Relaxed structures: Pm-3m K3OI(100) on Pm-3m SrTiO3(100)

1 cell of K3OI(100) on 2 of SrTiO3(100), with [001] along [011]; the film is strained by +5.0% and +5.0% in the plane and −1.7% along its normal. The learned potential PET-MAD placed the film on the substrate, for up to three pairs of terminations. DFT then relaxed up to 6 Å on each side of the interface, with the rest of the substrate held and the rest of the film rigid, and the same atoms of each slab alone.

The interface (4 I, 12 K, 34 O, 10 Sr and 10 Ti atoms), relaxed in r2SCAN+rVV10:
70
Lattice="3.902 3.902 0 -3.902 3.902 0 0 0 51.2" pbc="T T F"
O 1.948 1.948 6.839
O 1.948 5.85 6.839
Sr -3.898 3.904 7.047
Sr 0.004 3.904 7.047
Ti -1.95 1.952 8.739
Ti 1.952 1.952 8.739
O -0.001 1.949 8.785
O -1.952 3.9 8.784
O 1.95 3.9 8.784
O -0.001 5.851 8.785
O 1.95 1.949 10.75
Sr -3.9 3.903 10.793
Sr 0.002 3.903 10.793
O 1.95 5.851 10.75
Ti -1.951 1.951 12.685
O 0 1.951 12.685
Ti 1.951 1.951 12.685
O -1.951 3.902 12.685
O 1.951 3.902 12.685
O 0 5.853 12.685
Sr 0 0 14.636
O -1.951 1.951 14.636
O 1.951 1.951 14.636
Sr 0 3.902 14.636
Ti -1.951 1.951 16.587
O 0 1.951 16.587
Ti 1.951 1.951 16.587
O -1.951 3.902 16.587
O 1.951 3.902 16.587
O 0 5.853 16.587
Sr 0 0 18.538
O -1.951 1.951 18.538
O 1.951 1.951 18.538
Sr 0 3.902 18.538
Ti 1.94 1.944 20.416
O 0.016 2.082 20.498
O -2.071 3.918 20.5
O 2.084 3.895 20.5
O -0.006 5.732 20.502
Ti 1.941 5.843 20.568
O 1.951 1.954 22.427
O -1.946 1.954 22.452
Sr -0.008 3.898 22.488
Sr 3.898 3.899 22.487
Ti 1.949 1.951 24.205
O 0.041 1.945 24.459
O -1.942 3.944 24.458
O 1.943 3.864 24.459
O -0.039 5.863 24.457
Ti 1.948 5.851 24.644
K 0 0.002 26.311
K -0.003 3.901 26.311
O -1.952 1.952 26.441
I 1.945 1.947 29.018
K 1.938 5.846 29.024
K -0.011 3.896 31.565
K 3.888 3.895 31.565
O 1.939 5.848 31.565
I 1.941 1.946 34.148
K 1.938 5.848 34.148
K -0.011 3.896 36.731
K 3.888 3.895 36.731
O 1.939 5.848 36.731
I 1.941 1.946 39.314
K 1.938 5.848 39.315
K -0.007 3.896 41.851
O 1.943 5.849 41.912
K -0.004 7.794 41.853
I -1.955 5.847 44.22
K 1.943 5.84 44.379

The strained slab of Pm-3m K3OI(100) alone (4 I, 12 K and 4 O atoms), relaxed in r2SCAN+rVV10:
20
Lattice="3.902 3.902 0 -3.902 3.902 0 0 0 32" pbc="T T F"
K -0.012 3.888 6.979
K 3.886 3.89 6.981
O 1.934 5.837 7.099
I 1.935 1.941 9.575
K 1.922 5.838 9.63
K -0.018 3.896 12.211
K 3.88 3.896 12.211
O 1.932 5.848 12.211
I 1.934 1.946 14.794
K 1.931 5.848 14.794
K -0.018 3.896 17.377
K 3.88 3.896 17.377
O 1.932 5.848 17.377
I 1.934 1.946 19.96
K 1.931 5.848 19.96
K -0.014 3.896 22.497
K 3.891 3.892 22.499
O 1.936 5.849 22.558
I 1.94 1.946 24.866
K 1.936 5.84 25.025
